Relaxed structures from a DFT study of gaseous CrMe2; name: dimethylchromium

They can include metastable forms and fragments. An ion may have rearranged or come apart. Learned potentials proposed many of the starting structures.

The neutral form of CrMe2 (2 C, 1 Cr and 6 H atoms, quintet), relaxed in ωB97X-D3(BJ):
9
pbc="F F F"
Cr 0.992 0.419 0.144
C -0.256 1.088 -1.319
H -0.515 0.288 -2.02
H 0.235 1.892 -1.888
H -1.184 1.491 -0.899
C 0.277 -1.079 1.322
H -0.628 -0.771 1.855
H 0.044 -1.973 0.734
H 1.035 -1.355 2.071

The cation of CrMe2 (2 C, 1 Cr and 6 H atoms, charge +1, sextet), relaxed in ωB97X-D3(BJ):
9
pbc="F F F"
Cr -2.256 -0.086 -0.031
C 0.104 0.476 -0.577
H 1.015 0.879 -1.018
H -0.461 1.376 -0.27
H -0.394 -0.034 -1.422
C 0.429 -0.463 0.593
H 0.973 0.069 1.373
H -0.447 -0.915 1.097
H 1.037 -1.302 0.254

The anion of CrMe2 (2 C, 1 Cr and 6 H atoms, charge -1, sextet), relaxed in ωB97X-D3(BJ):
9
pbc="F F F"
Cr 0.001 0 0
C -0.34 1.384 -1.67
H -0.596 0.861 -2.608
H 0.544 2.004 -1.896
H -1.167 2.088 -1.476
C 0.34 -1.383 1.67
H -0.389 -1.25 2.487
H 0.27 -2.442 1.366
H 1.338 -1.262 2.127
